Relaxed surfaces of Nb12GaAl3 (Pmmm)

Miller indices refer to the conventional cell with roughly a = 5.2 Å, b = 5.2 Å, c = 10.4 Å. A slab's termination, or an adsorbate's site, needn't be the most stable one. Unless it was free, the lattice is the bulk crystal's, which may come from another functional.

A (001) slab with AlGaNb4 beyond the crystal's formula (10 Al, 4 Ga and 40 Nb atoms), relaxed in r2SCAN:
54
Lattice="7.3374 0 0 0.0136 7.3374 0 0 0 30.2404" pbc="T T F"
Al 0 0 7.414
Nb 4.538 0.899 7.54
Nb 6.443 2.801 7.54
Ga 3.676 3.669 7.465
Nb 0.908 4.536 7.54
Nb 2.813 6.438 7.54
Nb 1.836 1.833 8.559
Nb 5.515 5.504 8.559
Nb 6.42 0.919 9.934
Nb 0.931 6.418 9.934
Al 3.669 0 10.024
Nb 4.594 2.749 9.954
Al 0.007 3.669 10.024
Nb 2.757 4.589 9.954
Nb 1.839 1.836 11.289
Nb 5.512 5.502 11.289
Al 0 0 12.526
Al 3.676 3.669 12.542
Nb 4.6 0.93 12.557
Nb 6.413 2.739 12.557
Nb 0.938 4.598 12.557
Nb 2.751 6.408 12.557
Nb 1.833 1.83 13.801
Nb 5.518 5.508 13.801
Ga 3.669 0 15.12
Nb 6.408 0.931 15.116
Nb 4.605 2.737 15.125
Ga 0.007 3.669 15.12
Nb 2.746 4.6 15.125
Nb 0.943 6.406 15.116
Nb 1.842 1.839 16.439
Nb 5.509 5.498 16.439
Al 0 0 17.699
Nb 4.6 0.93 17.684
Nb 6.413 2.739 17.684
Al 3.676 3.669 17.714
Nb 0.938 4.598 17.684
Nb 2.751 6.408 17.684
Nb 1.837 1.833 18.951
Nb 5.515 5.504 18.951
Al 3.669 0 20.217
Al 0.007 3.669 20.217
Nb 6.419 0.92 20.286
Nb 4.593 2.749 20.307
Nb 2.758 4.588 20.307
Nb 0.932 6.417 20.286
Nb 1.839 1.836 21.681
Nb 5.512 5.502 21.681
Nb 4.57 0.868 22.701
Nb 6.475 2.769 22.701
Nb 0.876 4.568 22.701
Nb 2.781 6.47 22.701
Ga 0 0 22.775
Al 3.676 3.669 22.826

A (001) slab with GaNb2 beyond the crystal's formula (3 Al, 2 Ga and 14 Nb atoms), relaxed in r2SCAN:
19
Lattice="5.1835 0 0 0 5.1931 0 0 0 25.0872" pbc="T T F"
Ga 2.592 2.597 7.449
Nb 1.247 0 7.54
Nb 3.936 0 7.54
Nb 0 2.597 8.549
Nb 2.592 1.292 9.936
Nb 2.592 3.901 9.936
Al 0 0 10.017
Nb 0 2.597 11.297
Nb 1.306 0 12.544
Nb 3.878 0 12.544
Al 2.592 2.597 12.544
Nb 0 2.597 13.79
Al 0 0 15.07
Nb 2.592 1.292 15.151
Nb 2.592 3.901 15.151
Nb 0 2.597 16.538
Nb 1.247 0 17.547
Nb 3.936 0 17.547
Ga 2.592 2.597 17.638

A (001) slab with AlGa2Nb8 beyond the crystal's formula (4 Al, 3 Ga and 20 Nb atoms), relaxed in r2SCAN:
27
Lattice="5.1835 0 0 0 5.1931 0 0 0 30.2404" pbc="T T F"
Ga 0 0 7.458
Nb 2.592 1.348 7.547
Nb 2.592 3.846 7.547
Nb 0 2.597 8.553
Nb 1.302 0 9.949
Nb 3.882 0 9.949
Al 2.592 2.597 10.027
Nb 0 2.597 11.291
Al 0 0 12.534
Nb 2.592 1.282 12.555
Nb 2.592 3.911 12.555
Nb 0 2.597 13.802
Nb 1.318 0 15.12
Nb 3.866 0 15.12
Ga 2.592 2.597 15.12
Nb 0 2.597 16.438
Al 0 0 17.706
Nb 2.592 1.282 17.685
Nb 2.592 3.911 17.685
Nb 0 2.597 18.95
Al 2.592 2.597 20.214
Nb 1.302 0 20.292
Nb 3.882 0 20.292
Nb 0 2.597 21.688
Nb 2.592 1.348 22.693
Nb 2.592 3.846 22.693
Ga 0 0 22.782

A (001) slab with Ga2Nb4 beyond the crystal's formula (6 Al, 4 Ga and 28 Nb atoms), relaxed in r2SCAN:
38
Lattice="7.3374 0 0 0.0136 7.3374 0 0 0 25.0872" pbc="T T F"
Al 3.669 0 7.408
Nb 6.467 0.904 7.545
Nb 4.578 2.796 7.545
Ga 0.007 3.669 7.459
Nb 2.773 4.541 7.545
Nb 0.884 6.433 7.545
Nb 1.838 1.834 8.562
Nb 5.513 5.504 8.562
Nb 4.595 0.924 9.926
Nb 6.418 2.744 9.946
Nb 0.933 4.593 9.946
Nb 2.757 6.413 9.926
Al 0 0 10.019
Al 3.676 3.669 10.019
Nb 1.836 1.836 11.299
Nb 5.515 5.501 11.299
Ga 3.669 0 12.536
Nb 6.428 0.911 12.544
Nb 4.585 2.757 12.544
Nb 2.766 4.58 12.544
Nb 0.923 6.426 12.544
Ga 0.007 3.669 12.551
Nb 1.84 1.832 13.789
Nb 5.511 5.505 13.789
Al 0 0 15.069
Nb 4.595 0.924 15.142
Al 3.676 3.669 15.069
Nb 2.756 6.413 15.142
Nb 6.418 2.745 15.162
Nb 0.933 4.593 15.162
Nb 1.837 1.835 16.525
Nb 5.514 5.502 16.525
Nb 6.435 0.872 17.542
Nb 4.546 2.765 17.542
Nb 2.805 4.573 17.542
Nb 0.916 6.465 17.542
Ga 3.669 0 17.628
Al 0.007 3.669 17.679

A (001) slab with Al7Nb4 beyond the crystal's formula (10 Al, 1 Ga and 16 Nb atoms), relaxed in r2SCAN:
27
Lattice="5.1835 0 0 0 5.1931 0 0 0 30.2404" pbc="T T F"
Al 0 0 7.419
Al 2.592 1.312 7.692
Al 2.592 3.881 7.692
Nb 0 2.597 8.438
Nb 1.276 0 9.982
Nb 3.908 0 9.982
Al 2.592 2.597 10.044
Nb 0 2.597 11.181
Al 0 0 12.544
Nb 2.592 1.293 12.54
Nb 2.592 3.9 12.54
Nb 0 2.597 13.85
Nb 1.296 0 15.12
Nb 3.887 0 15.12
Ga 2.592 2.597 15.12
Nb 0 2.597 16.391
Al 0 0 17.697
Nb 2.592 1.293 17.7
Nb 2.592 3.9 17.7
Nb 0 2.597 19.06
Al 2.592 2.597 20.196
Nb 1.276 0 20.258
Nb 3.908 0 20.258
Nb 0 2.597 21.802
Al 2.592 1.312 22.548
Al 2.592 3.881 22.548
Al 0 0 22.822

A (001) slab with Ga3Nb8 beyond the crystal's formula (3 Al, 4 Ga and 20 Nb atoms), relaxed in r2SCAN:
27
Lattice="5.1835 0 0 0 5.1931 0 0 0 30.2456" pbc="T T F"
Ga 0 0 7.462
Nb 2.592 1.353 7.567
Nb 2.592 3.84 7.567
Nb 0 2.597 8.558
Nb 1.3 0 9.953
Nb 3.884 0 9.953
Ga 2.592 2.597 10.041
Nb 0 2.597 11.28
Al 0 0 12.537
Nb 2.592 1.284 12.552
Nb 2.592 3.909 12.552
Nb 0 2.597 13.795
Nb 1.324 0 15.123
Nb 3.859 0 15.123
Al 2.592 2.597 15.123
Nb 0 2.597 16.451
Al 0 0 17.709
Nb 2.592 1.284 17.694
Nb 2.592 3.909 17.694
Nb 0 2.597 18.966
Ga 2.592 2.597 20.205
Nb 1.3 0 20.293
Nb 3.884 0 20.293
Nb 0 2.597 21.687
Nb 2.592 1.353 22.679
Nb 2.592 3.84 22.679
Ga 0 0 22.784
